Relaxed surfaces of HfZrCu2 (Cm)

Miller indices refer to the conventional cell with roughly a = 6.5 Å, b = 8.2 Å, c = 5.2 Å, beta = 103.2°. A slab's termination, or an adsorbate's site, needn't be the most stable one. Unless it was free, the lattice is the bulk crystal's, which may come from another functional.

A (001) slab (12 Cu, 6 Hf and 6 Zr atoms), relaxed in r2SCAN with the first 8 atoms held:
24
Lattice="5.2595 0 0 -1.172 5.1272 0 0 0 28.234" pbc="T T F"
Zr 2.641 0.386 12.563
Zr -0.212 2.66 12.563
Cu 0.058 0.072 13.347
Cu 2.466 3.094 13.271
Cu 3.927 1.63 14.834
Cu 0.714 4.191 14.834
Hf 1.359 1.705 15.483
Hf 3.38 4.239 15.671
Zr 3.434 1.341 7.643
Zr 0.542 3.646 7.643
Cu 0.812 1.019 8.209
Cu 3.194 4.007 8.222
Cu 4.654 2.531 9.758
Cu 1.43 5.101 9.758
Hf 2.075 2.603 10.475
Hf 0.016 0.021 10.598
Zr 4.274 1.757 17.596
Zr 0.76 4.558 17.596
Cu 1.691 2.121 18.355
Cu 3.407 4.273 18.439
Cu 3.129 0.628 19.973
Cu -0.085 3.19 19.973
Hf 0.511 0.641 20.404
Hf 2.537 3.183 20.59

A (110) slab (12 Cu, 6 Hf and 6 Zr atoms), relaxed in r2SCAN with the first 8 atoms held:
24
Lattice="5.2595 0 0 -0.7059 5.1398 0 0 0 28.5355" pbc="T T F"
Cu 3.927 3.875 12.551
Hf 1.359 4.502 12.736
Zr 5.047 1.461 13.175
Cu 2.466 2.084 13.724
Cu 0.714 3.434 15.074
Hf 3.38 4.25 15.265
Cu 4.145 1.795 15.811
Zr 1.469 0.969 15.985
Cu -0.101 4.872 7.585
Hf 3.253 0.394 7.957
Zr 0.887 2.439 8.239
Cu 3.574 3.089 8.524
Cu 2.005 4.278 10.128
Hf 0.125 0.029 10.186
Cu 0.114 2.719 10.805
Zr 2.72 1.806 10.876
Cu 2.573 3.038 17.433
Hf 0.017 3.646 17.943
Zr 3.847 0.631 18.215
Cu 1.291 1.193 18.767
Hf 2.388 3.303 20.052
Cu -0.301 2.457 20.311
Cu 3.089 0.789 20.823
Zr -0.27 5.101 20.884

A (22-1) slab (20 Cu, 10 Hf and 10 Zr atoms), relaxed in r2SCAN with the first 11 atoms held:
40
Lattice="5.2595 0 0 2.6757 10.6676 0 0 0 25.7442" pbc="T T F"
Cu 4.611 7.143 10.944
Cu 5.099 2.904 12.367
Cu 6.439 8.237 12.369
Hf 2.531 3.545 12.5
Hf 3.846 9.047 12.587
Zr 3.813 0.358 12.833
Cu 2.933 6.409 12.919
Zr 5.514 5.6 13.108
Cu 1.23 1.003 13.377
Cu 3.058 2.097 14.802
Cu 4.393 7.432 14.8
Cu 5.464 9.667 7.332
Hf 6.439 4.997 7.724
Cu 3.772 4.38 7.777
Zr 2.749 1.753 8.021
Hf 2.924 10.385 7.983
Cu 6.842 7.841 8.158
Zr 4.176 7.124 8.297
Cu 5.375 2.494 8.356
Cu 1.996 3.64 9.798
Hf 5.676 9.705 9.913
Cu 2.981 8.939 10.131
Hf 4.655 4.454 10.21
Zr 1.936 6.386 10.412
Cu 3.635 1.871 10.492
Zr 0.937 1.117 10.672
Hf 5.734 2.96 14.999
Hf 7.084 8.102 14.968
Zr 3.092 4.881 15.251
Cu 4.826 0.315 15.353
Zr 4.826 10.139 15.613
Cu 5.776 5.601 15.831
Cu 1.046 1.484 17.212
Hf 3.753 2.104 17.285
Cu 2.363 6.731 17.287
Hf 4.978 7.528 17.367
Zr 7.55 9.562 17.618
Cu 4.02 4.855 17.719
Zr 1.341 4.165 17.846
Cu 5.025 10.338 18.2

A (010) slab (12 Cu, 6 Hf and 6 Zr atoms), relaxed in r2SCAN with the first 8 atoms held:
24
Lattice="5.188 0 0 1.4312 6.399 0 0 0 25.5134" pbc="T T F"
Hf 4.991 0.009 11.613
Cu 3.362 2.513 11.613
Hf 5.898 3.204 11.613
Cu 3.876 5.157 11.613
Zr 2.192 0.873 13.437
Cu 4.736 1.846 13.671
Cu 5.452 5.045 13.667
Zr 2.907 4.073 13.901
Cu 3.062 2.006 7.497
Hf 5.635 3.325 7.475
Cu 4.04 5.662 7.485
Hf 5.139 0.069 7.823
Zr 2.813 4.11 9.342
Cu 4.775 2.065 9.539
Cu 5.353 4.89 9.574
Zr 2.229 0.878 9.773
Cu 3.125 1.95 15.693
Cu 4.078 5.727 15.715
Hf 6.611 6.383 15.671
Hf 5.678 3.197 15.821
Zr 2.91 4.098 17.456
Zr 1.998 0.9 17.794
Cu 4.58 1.714 17.755
Cu 5.531 5.287 17.785
